Relaxed surfaces of PrCu2Si2 (I4/mmm)

Miller indices refer to the conventional cell with roughly a = 4.1 Å, c = 9.9 Å. A slab's termination, or an adsorbate's site, needn't be the most stable one. Unless it was free, the lattice is the bulk crystal's, which may come from another functional.

A (103) slab (12 Cu, 6 Pr and 12 Si atoms), relaxed in r2SCAN:
30
Lattice="4.0948 0 0 -2.0474 7.8885 0 0 0 29.6919" pbc="T T F"
Cu 2.045 1.499 8.115
Si -0.002 7.038 8.231
Pr 2.046 4.824 8.468
Si -0.002 2.503 8.601
Cu -0.002 0.105 8.888
Cu -0.001 6.192 10.492
Si -0.002 3.831 10.612
Pr 2.046 1.496 10.989
Si 2.047 7.065 11.287
Cu 2.045 4.665 11.617
Cu 0 3.073 12.897
Si 0 0.691 13.223
Pr -0.001 6.225 13.597
Si 2.047 3.865 13.889
Cu 2.047 1.464 14.188
Cu 2.047 7.771 15.504
Si 2.048 5.371 15.803
Pr 0.001 3.011 16.095
Si 2.048 0.656 16.469
Cu 0 6.163 16.794
Cu 2.05 4.571 18.074
Si 2.048 2.171 18.405
Pr 2.048 7.74 18.703
Si 0.002 5.405 19.08
Cu 0.001 3.044 19.2
Cu 2.05 1.242 20.804
Si 0.002 6.733 21.091
Pr 2.049 4.412 21.224
Si 0.002 2.198 21.461
Cu 2.049 7.737 21.577

A (112) slab (12 Cu, 6 Pr and 12 Si atoms), relaxed in r2SCAN:
30
Lattice="5.7346 0 0 0 5.7909 0 0 0 29.2789" pbc="T T F"
Si 3.237 0 7.741
Pr 4.256 2.895 8.38
Cu 1.474 1.283 8.593
Cu 1.474 4.508 8.593
Si 5.262 0 8.923
Si 1.786 2.895 10.234
Cu 5.709 1.439 10.852
Cu 5.709 4.352 10.852
Pr 2.893 0 10.986
Si 3.895 2.895 11.465
Si 0.303 0 12.755
Cu 4.226 1.467 13.397
Pr 1.356 2.895 13.385
Cu 4.226 4.324 13.397
Si 2.397 0 14.002
Si 4.573 2.895 15.277
Pr 5.614 0 15.894
Cu 2.744 1.429 15.882
Cu 2.744 4.362 15.882
Si 0.932 2.895 16.524
Si 3.075 0 17.814
Pr 4.077 2.895 18.293
Cu 1.261 1.456 18.427
Cu 1.261 4.334 18.427
Si 5.184 0 19.045
Si 1.708 2.895 20.356
Cu 5.497 1.612 20.686
Cu 5.497 4.179 20.686
Pr 2.714 0 20.899
Si 3.733 2.895 21.538

A (102) slab (28 Cu, 14 Pr and 28 Si atoms), relaxed in r2SCAN:
70
Lattice="8.1896 0 0 0 12.8483 0 0 0 26.603" pbc="T T F"
Pr 2.037 5.286 8.009
Cu 2.043 1.996 8.148
Cu 6.142 1.982 8.113
Si 4.092 3.09 8.426
Si 8.188 3.1 8.438
Si 6.14 12.518 8.671
Si 2.045 12.574 8.724
Cu 4.11 0.762 9.149
Cu 8.17 0.761 9.128
Pr 4.103 10.387 9.411
Pr 8.179 10.384 9.411
Cu 4.11 7.034 9.637
Cu 8.165 7.029 9.655
Si 2.045 8.051 9.98
Si 4.119 4.759 10.106
Si 8.164 4.754 10.136
Si 6.136 8.108 10.06
Pr 6.143 2.523 10.928
Cu 6.135 5.798 10.876
Pr 2.045 2.529 10.975
Cu 2.051 5.74 10.974
Cu 6.142 12.141 11.048
Cu 2.048 12.107 11.079
Si 0.003 0.284 11.664
Si 4.092 0.286 11.662
Si 2.049 9.818 11.688
Si 6.14 9.858 11.734
Cu 4.113 4.444 12.493
Cu 8.178 4.417 12.548
Pr 0.002 7.643 12.54
Pr 4.092 7.632 12.529
Cu 0.014 10.855 12.473
Cu 4.082 10.862 12.493
Si 4.094 2.146 13.261
Si 8.188 2.111 13.272
Si 2.048 5.381 13.342
Si 6.144 5.416 13.331
Cu 2.029 3.083 14.11
Cu 6.154 3.11 14.055
Cu 2.06 9.514 14.11
Cu 6.128 9.52 14.13
Pr 2.05 12.744 14.074
Pr 6.14 12.732 14.063
Si 2.05 7.241 14.941
Si 6.14 7.243 14.939
Si 0.002 10.518 14.869
Si 4.093 10.557 14.915
Cu 4.094 8.268 15.524
Cu 4.091 1.787 15.63
Pr 4.097 4.998 15.628
Cu 0.001 8.234 15.555
Cu 0.007 1.73 15.727
Pr 8.189 5.004 15.675
Si 2.024 2.768 16.497
Si 6.168 2.773 16.467
Si 0.006 12.268 16.543
Si 4.097 12.324 16.623
Cu 6.167 0.498 16.948
Cu 2.032 0.493 16.966
Pr 2.039 9.988 17.192
Pr 6.153 9.992 17.192
Cu 2.032 6.765 17.455
Cu 6.162 6.766 17.475
Si 4.097 7.802 17.879
Si 0.002 7.858 17.932
Si 2.051 4.437 18.177
Si 6.144 4.427 18.165
Cu 0.001 5.545 18.49
Cu 4.099 5.531 18.455
Pr 4.106 2.241 18.594

A (101) slab (16 Cu, 8 Pr and 16 Si atoms), relaxed in r2SCAN:
40
Lattice="5.7346 0 0 -2.8107 7.6499 0 0 0 30.6956" pbc="T T F"
Pr -2.706 7.638 7.982
Cu 2.956 1.098 9.018
Cu -1.367 4.892 8.992
Si 0.389 6.433 9.001
Si 4.771 2.577 9.067
Si 2.415 5.608 10.049
Si 1.049 1.832 10.131
Cu 2.91 3.296 10.529
Cu -1.431 7.107 10.639
Pr 4.293 0.55 11.617
Pr 0.017 4.381 11.577
Cu 2.867 5.461 12.448
Cu 1.409 1.663 12.525
Si 3.244 3.146 12.971
Si -1.057 6.973 12.988
Si -0.42 2.359 13.935
Si 1.051 6.17 13.904
Cu 5.674 0.026 14.429
Cu 1.415 3.844 14.371
Pr 2.814 1.117 15.35
Pr -1.465 4.943 15.346
Cu -0.066 2.216 16.324
Cu 1.41 6.034 16.267
Si 1.769 3.701 16.76
Si -2.513 7.54 16.791
Si 3.839 2.914 17.725
Si -0.405 6.737 17.708
Cu 4.216 0.599 18.247
Cu -0.061 4.397 18.17
Pr 1.332 1.679 19.119
Pr 2.79 5.51 19.079
Cu -0.031 6.603 20.056
Cu 4.173 2.764 20.167
Si 4.668 0.452 20.646
Si 0.3 4.228 20.565
Si 2.313 3.483 21.628
Cu 2.716 1.169 21.703
Cu -1.607 4.962 21.678
Si -1.85 7.277 21.695
Pr 1.244 6.071 22.714
